Relaxed structures: P63/mmc Ti2AlN(0001) on Fd-3m ZrMo2(111)

13 cells of Ti2AlN(0001) on 4 of ZrMo2(111), with [2-750] along [10-1]; the film is strained by +0.0% and +0.0% in the plane and +0.0% along its normal. The learned potential PET-MAD placed the film on the substrate, for up to three pairs of terminations. DFT then relaxed up to 6 Å on each side of the interface, with the rest of the substrate held and the rest of the film rigid, and the same atoms of each slab alone.

The interface (26 Al, 48 Mo, 26 N, 52 Ti and 24 Zr atoms), relaxed in r2SCAN+rVV10:
176
Lattice="10.7296 0 0 -5.3648 9.2921 0 0 0 38.4" pbc="T T F"
Zr 2.689 1.557 6.824
Zr 8.054 1.557 6.824
Zr 0.007 6.203 6.824
Zr 5.372 6.203 6.824
Mo 0.005 -0.001 7.298
Mo 5.369 -0.001 7.298
Mo -2.678 4.645 7.298
Mo 2.687 4.645 7.298
Zr 0.008 3.098 7.763
Zr 5.372 3.098 7.763
Zr -2.675 7.744 7.763
Zr 2.69 7.744 7.763
Mo 1.349 0.776 9.363
Mo 4.027 0.776 9.367
Mo 6.714 0.776 9.363
Mo 9.392 0.776 9.367
Mo 2.687 3.094 9.365
Mo 8.052 3.094 9.365
Mo -1.334 5.422 9.363
Mo 1.345 5.422 9.367
Mo 4.031 5.422 9.363
Mo 6.71 5.422 9.367
Mo 0.004 7.74 9.365
Mo 5.369 7.74 9.365
Zr 0.002 3.099 10.996
Zr 5.366 3.099 10.996
Zr -2.681 7.745 10.996
Zr 2.684 7.745 10.996
Mo 2.683 1.549 11.523
Mo 8.047 1.549 11.523
Mo 0 6.195 11.523
Mo 5.365 6.195 11.523
Zr 0 0 12.076
Zr 5.365 0 12.076
Zr -2.682 4.646 12.076
Zr 2.682 4.646 12.076
Mo 2.679 0.01 13.729
Mo 8.038 0.009 13.711
Mo 1.348 2.309 13.716
Mo 4.025 2.329 13.713
Mo 6.718 2.326 13.706
Mo 9.382 2.314 13.71
Mo 0.002 4.647 13.712
Mo 5.373 4.661 13.72
Mo -1.335 6.968 13.721
Mo 1.323 6.971 13.721
Mo 4.022 6.968 13.704
Mo 6.702 6.965 13.729
Zr 2.681 4.646 15.302
Zr 5.366 0.021 15.357
Zr -2.663 4.636 15.36
Zr 5.351 9.284 15.355
Mo -2.681 7.745 15.85
Mo 2.657 7.753 15.849
Mo 0.008 3.068 15.852
Mo 5.391 3.118 15.855
Zr 8.053 1.55 16.479
Zr 2.675 1.561 16.532
Zr 0.01 6.197 16.527
Zr 5.363 6.184 16.524
Mo 0.011 1.264 18.032
Mo 6.965 4 18.029
Mo -2.49 6.151 18.041
Mo 2.528 6.173 18.046
Mo -4.148 8.37 18.044
Mo -1.385 8.692 18.044
Mo 1.108 8.66 18.036
Mo 5.415 1.81 18.057
Mo -1.112 3.7 18.062
Mo 1.482 3.739 18.054
Mo 4.085 4.037 18.059
Mo 3.783 8.423 18.061
Ti 8.082 1.54 20.104
Ti 2.286 0.117 20.313
Ti 3.142 2.965 20.314
Ti 1.06 5.102 20.31
Ti 3.955 5.844 20.304
Ti 6.85 6.532 20.316
Ti -0.98 7.267 20.31
Ti 5.209 0.765 20.406
Ti 0.234 2.327 20.41
Ti 5.961 3.647 20.411
Ti -1.887 4.416 20.402
Ti 1.957 7.944 20.412
Ti 4.826 8.736 20.405
N 6.876 0.345 21.502
N 9.719 1.097 21.502
N 1.891 1.788 21.5
N 7.648 3.185 21.505
N 2.719 4.638 21.497
N 5.599 5.349 21.501
N -2.255 6.084 21.547
N 0.663 6.779 21.505
N -1.412 8.9 21.548
N 4.758 2.466 21.557
N -0.188 3.959 21.555
N 3.579 7.493 21.555
N -4.275 8.224 21.551
Ti 0.66 0.604 22.685
Ti 3.523 1.293 22.675
Ti 6.448 2 22.669
Ti -1.436 2.728 22.67
Ti 1.482 3.456 22.686
Ti 4.358 4.164 22.684
Ti 7.241 4.879 22.686
Ti -0.584 5.613 22.674
Ti 2.311 6.298 22.682
Ti 5.213 7.013 22.675
Ti -2.647 7.737 22.678
Ti 0.251 8.439 22.684
Ti 3.138 9.195 22.67
Al 2.303 0.114 24.915
Al 5.191 0.828 24.915
Al 8.08 1.543 24.915
Al 0.239 2.258 24.915
Al 3.128 2.973 24.915
Al 6.017 3.687 24.915
Al -1.824 4.402 24.915
Al 1.065 5.117 24.915
Al 3.953 5.832 24.915
Al 6.842 6.547 24.915
Al -0.999 7.261 24.915
Al 1.89 7.976 24.915
Al 4.779 8.691 24.915
Ti 0.651 0.588 27.121
Ti 3.54 1.303 27.121
Ti 6.429 2.017 27.121
Ti -1.412 2.732 27.121
Ti 1.477 3.447 27.121
Ti 4.365 4.162 27.121
Ti 7.254 4.877 27.121
Ti -0.587 5.591 27.121
Ti 2.302 6.306 27.121
Ti 5.191 7.021 27.121
Ti -2.65 7.736 27.121
Ti 0.239 8.45 27.121
Ti 3.128 9.165 27.121
N 6.842 0.35 28.282
N 9.73 1.064 28.282
N 1.889 1.779 28.282
N 4.778 2.494 28.282
N 7.667 3.209 28.282
N -0.174 3.924 28.282
N 2.715 4.638 28.282
N 5.604 5.353 28.282
N -2.237 6.068 28.282
N 0.652 6.783 28.282
N 3.54 7.497 28.282
N -4.301 8.212 28.282
N -1.412 8.927 28.282
Ti 2.303 0.109 29.453
Ti 5.192 0.824 29.453
Ti 8.081 1.539 29.453
Ti 0.24 2.253 29.453
Ti 3.129 2.968 29.453
Ti 6.017 3.683 29.453
Ti -1.823 4.398 29.453
Ti 1.065 5.113 29.453
Ti 3.954 5.827 29.453
Ti 6.843 6.542 29.453
Ti -0.998 7.257 29.453
Ti 1.891 7.972 29.453
Ti 4.779 8.687 29.453
Al 0.656 0.582 31.68
Al 3.545 1.297 31.68
Al 6.434 2.012 31.68
Al -1.407 2.727 31.68
Al 1.482 3.442 31.68
Al 4.37 4.156 31.68
Al 7.259 4.871 31.68
Al -0.582 5.586 31.68
Al 2.307 6.301 31.68
Al 5.196 7.016 31.68
Al -2.645 7.73 31.68
Al 0.243 8.445 31.68
Al 3.132 9.16 31.68

The strained slab of P63/mmc Ti2AlN(0001) alone (26 Al, 26 N and 52 Ti atoms), relaxed in r2SCAN+rVV10:
104
Lattice="10.7296 0 0 -5.3648 9.2921 0 0 0 25.6" pbc="T T F"
Ti 2.309 0.111 7.149
Ti 5.198 0.826 7.149
Ti 8.087 1.54 7.149
Ti 0.246 2.255 7.149
Ti 3.135 2.97 7.149
Ti 6.023 3.684 7.149
Ti -1.818 4.399 7.149
Ti 1.071 5.114 7.149
Ti 3.96 5.829 7.149
Ti 6.849 6.544 7.149
Ti -0.992 7.258 7.149
Ti 1.897 7.973 7.149
Ti 4.785 8.688 7.149
N 6.848 0.349 8.279
N 9.737 1.063 8.279
N 1.896 1.778 8.279
N 4.785 2.493 8.279
N 7.673 3.208 8.279
N -0.168 3.923 8.279
N 2.721 4.637 8.279
N 5.61 5.352 8.279
N -2.231 6.067 8.279
N 0.658 6.782 8.279
N 3.547 7.497 8.279
N -4.294 8.211 8.279
N -1.405 8.926 8.279
Ti 0.657 0.588 9.442
Ti 3.546 1.302 9.442
Ti 6.435 2.017 9.442
Ti -1.406 2.732 9.442
Ti 1.483 3.447 9.442
Ti 4.371 4.162 9.442
Ti 7.26 4.876 9.442
Ti -0.581 5.591 9.442
Ti 2.308 6.306 9.442
Ti 5.197 7.021 9.442
Ti -2.644 7.735 9.442
Ti 0.245 8.45 9.442
Ti 3.133 9.165 9.442
Al 2.309 0.115 11.684
Al 5.198 0.83 11.684
Al 8.086 1.544 11.684
Al 0.246 2.259 11.684
Al 3.134 2.974 11.684
Al 6.023 3.689 11.684
Al -1.818 4.404 11.684
Al 1.071 5.118 11.684
Al 3.96 5.833 11.684
Al 6.848 6.548 11.684
Al -0.992 7.263 11.684
Al 1.896 7.977 11.684
Al 4.785 8.692 11.684
Ti 0.657 0.589 13.89
Ti 3.546 1.304 13.89
Ti 6.435 2.019 13.89
Ti -1.406 2.734 13.89
Ti 1.483 3.449 13.89
Ti 4.372 4.163 13.89
Ti 7.26 4.878 13.89
Ti -0.58 5.593 13.89
Ti 2.308 6.308 13.89
Ti 5.197 7.022 13.89
Ti -2.644 7.737 13.89
Ti 0.245 8.452 13.89
Ti 3.134 9.167 13.89
N 6.848 0.351 15.05
N 9.736 1.066 15.05
N 1.896 1.78 15.05
N 4.784 2.495 15.05
N 7.673 3.21 15.05
N -0.168 3.925 15.05
N 2.721 4.64 15.05
N 5.61 5.354 15.05
N -2.231 6.069 15.05
N 0.658 6.784 15.05
N 3.546 7.499 15.05
N -4.295 8.213 15.05
N -1.406 8.928 15.05
Ti 2.309 0.111 16.222
Ti 5.198 0.825 16.222
Ti 8.087 1.54 16.222
Ti 0.246 2.255 16.222
Ti 3.135 2.97 16.222
Ti 6.024 3.684 16.222
Ti -1.817 4.399 16.222
Ti 1.072 5.114 16.222
Ti 3.96 5.829 16.222
Ti 6.849 6.544 16.222
Ti -0.992 7.258 16.222
Ti 1.897 7.973 16.222
Ti 4.786 8.688 16.222
Al 0.662 0.584 18.449
Al 3.551 1.299 18.449
Al 6.44 2.014 18.449
Al -1.401 2.728 18.449
Al 1.488 3.443 18.449
Al 4.376 4.158 18.449
Al 7.265 4.873 18.449
Al -0.576 5.587 18.449
Al 2.313 6.302 18.449
Al 5.202 7.017 18.449
Al -2.639 7.732 18.449
Al 0.25 8.447 18.449
Al 3.138 9.161 18.449

The interface (26 Al, 48 Mo, 26 N, 52 Ti and 24 Zr atoms), relaxed in r2SCAN+rVV10:
176
Lattice="10.7296 0 0 -5.3648 9.2921 0 0 0 38.4" pbc="T T F"
Mo 1.292 0.746 6.924
Mo 4.067 0.745 6.919
Mo 6.657 0.746 6.924
Mo 9.432 0.745 6.919
Mo 2.677 3.151 6.931
Mo 8.042 3.151 6.931
Mo -1.391 5.392 6.924
Mo 1.385 5.391 6.919
Mo 3.974 5.392 6.924
Mo 6.75 5.391 6.919
Mo -0.005 7.797 6.931
Mo 5.359 7.797 6.931
Zr -0.001 3.099 8.376
Zr 5.364 3.099 8.376
Zr -2.683 7.745 8.376
Zr 2.681 7.745 8.376
Mo 2.682 1.55 8.96
Mo 8.047 1.55 8.96
Mo 0 6.196 8.96
Mo 5.364 6.196 8.96
Zr 5.362 0.002 9.517
Zr 10.727 0.002 9.517
Zr 2.68 4.648 9.517
Zr 8.045 4.648 9.517
Mo -1.34 2.323 11.111
Mo 1.339 2.323 11.111
Mo 4.025 2.323 11.111
Mo 6.704 2.323 11.111
Mo -0.002 4.641 11.108
Mo 5.363 4.641 11.108
Mo -4.023 6.969 11.111
Mo -1.343 6.969 11.111
Mo 1.342 6.969 11.111
Mo 4.022 6.969 11.111
Mo -2.684 9.287 11.108
Mo 2.681 9.287 11.108
Zr 0 0 12.753
Zr 5.365 0 12.753
Zr -2.682 4.646 12.753
Zr 2.682 4.646 12.753
Mo -0.001 3.103 13.278
Mo 5.372 3.096 13.284
Mo -2.684 7.745 13.283
Mo 2.681 7.734 13.276
Zr 8.05 1.539 13.847
Zr 2.69 1.555 13.848
Zr -0.003 6.194 13.856
Zr 5.375 6.192 13.857
Mo 4.052 8.498 15.444
Mo 0.011 1.539 15.45
Mo 5.386 1.537 15.476
Mo -1.351 3.871 15.482
Mo 1.356 3.888 15.469
Mo 4.024 3.888 15.47
Mo 6.738 3.865 15.486
Mo -2.663 6.18 15.46
Mo 2.695 6.167 15.479
Mo -4.019 8.541 15.499
Mo -1.302 8.532 15.46
Mo 1.341 8.508 15.478
Zr 8.055 1.485 17.133
Zr 2.743 1.6 17.115
Zr 0.014 6.185 17.185
Zr 5.437 6.168 17.168
Mo 8.043 4.577 17.825
Mo 2.668 4.716 17.82
Mo -5.163 9.186 17.77
Mo 5.465 0.013 17.858
Zr -0.048 3.059 17.886
Zr 5.369 3.106 17.922
Zr 2.773 7.693 17.892
Zr -2.533 7.767 17.894
Ti -1.427 5.204 20.147
Ti 1.472 5.897 20.125
Ti 10.477 0.199 20.243
Ti 2.687 0.827 20.152
Ti 5.566 1.558 20.225
Ti 8.456 2.391 20.164
Ti 3.502 3.746 20.203
Ti 6.432 4.486 20.209
Ti 4.291 6.612 20.19
Ti -0.599 8.033 20.175
Ti 0.663 3.049 20.337
Ti -3.549 7.322 20.283
Ti 2.229 8.795 20.278
N 4.326 0.402 21.38
N 7.221 1.162 21.389
N -0.632 1.87 21.398
N 2.298 2.532 21.378
N 5.165 3.277 21.422
N 8.061 4.012 21.388
N 0.219 4.724 21.378
N 3.088 5.422 21.38
N 5.957 6.137 21.379
N -1.866 6.856 21.393
N 1.036 7.568 21.385
N 3.898 8.28 21.404
N -3.937 9.005 21.39
Ti 8.866 0.684 22.544
Ti 3.92 2.085 22.536
Ti 6.808 2.813 22.538
Ti -1.037 3.53 22.545
Ti 1.87 4.244 22.547
Ti 4.744 4.948 22.533
Ti -3.099 5.659 22.537
Ti -0.202 6.375 22.509
Ti 2.681 7.088 22.548
Ti 5.555 7.809 22.546
Ti -2.275 8.524 22.541
Ti 1.039 1.37 22.551
Ti 0.608 9.241 22.557
Al 10.52 0.186 24.782
Al 2.679 0.901 24.782
Al 5.568 1.616 24.782
Al 8.457 2.331 24.782
Al 0.616 3.046 24.782
Al 3.505 3.76 24.782
Al 6.394 4.475 24.782
Al -1.447 5.19 24.782
Al 1.441 5.905 24.782
Al 4.33 6.619 24.782
Al -3.511 7.334 24.782
Al -0.622 8.049 24.782
Al 2.267 8.764 24.782
Ti 8.869 0.661 26.988
Ti 1.028 1.375 26.988
Ti 3.917 2.09 26.988
Ti 6.806 2.805 26.988
Ti -1.035 3.52 26.988
Ti 1.853 4.235 26.988
Ti 4.742 4.949 26.988
Ti -3.099 5.664 26.988
Ti -0.21 6.379 26.988
Ti 2.679 7.094 26.988
Ti 5.567 7.809 26.988
Ti -2.273 8.523 26.988
Ti 0.615 9.238 26.988
N 4.33 0.422 28.149
N 7.218 1.137 28.149
N -0.623 1.852 28.149
N 2.266 2.567 28.149
N 5.155 3.281 28.149
N 8.044 3.996 28.149
N 0.203 4.711 28.149
N 3.092 5.426 28.149
N 5.98 6.141 28.149
N -1.861 6.855 28.149
N 1.028 7.57 28.149
N 3.917 8.285 28.149
N -3.924 9 28.149
Ti 10.521 0.182 29.32
Ti 2.68 0.897 29.32
Ti 5.569 1.611 29.32
Ti 8.458 2.326 29.32
Ti 0.617 3.041 29.32
Ti 3.505 3.756 29.32
Ti 6.394 4.471 29.32
Ti -1.447 5.185 29.32
Ti 1.442 5.9 29.32
Ti 4.331 6.615 29.32
Ti -3.51 7.33 29.32
Ti -0.621 8.044 29.32
Ti 2.267 8.759 29.32
Al 8.874 0.655 31.548
Al 1.033 1.37 31.548
Al 3.922 2.085 31.548
Al 6.81 2.8 31.548
Al -1.031 3.514 31.548
Al 1.858 4.229 31.548
Al 4.747 4.944 31.548
Al -3.094 5.659 31.548
Al -0.205 6.374 31.548
Al 2.683 7.088 31.548
Al 5.572 7.803 31.548
Al -2.269 8.518 31.548
Al 0.62 9.233 31.548
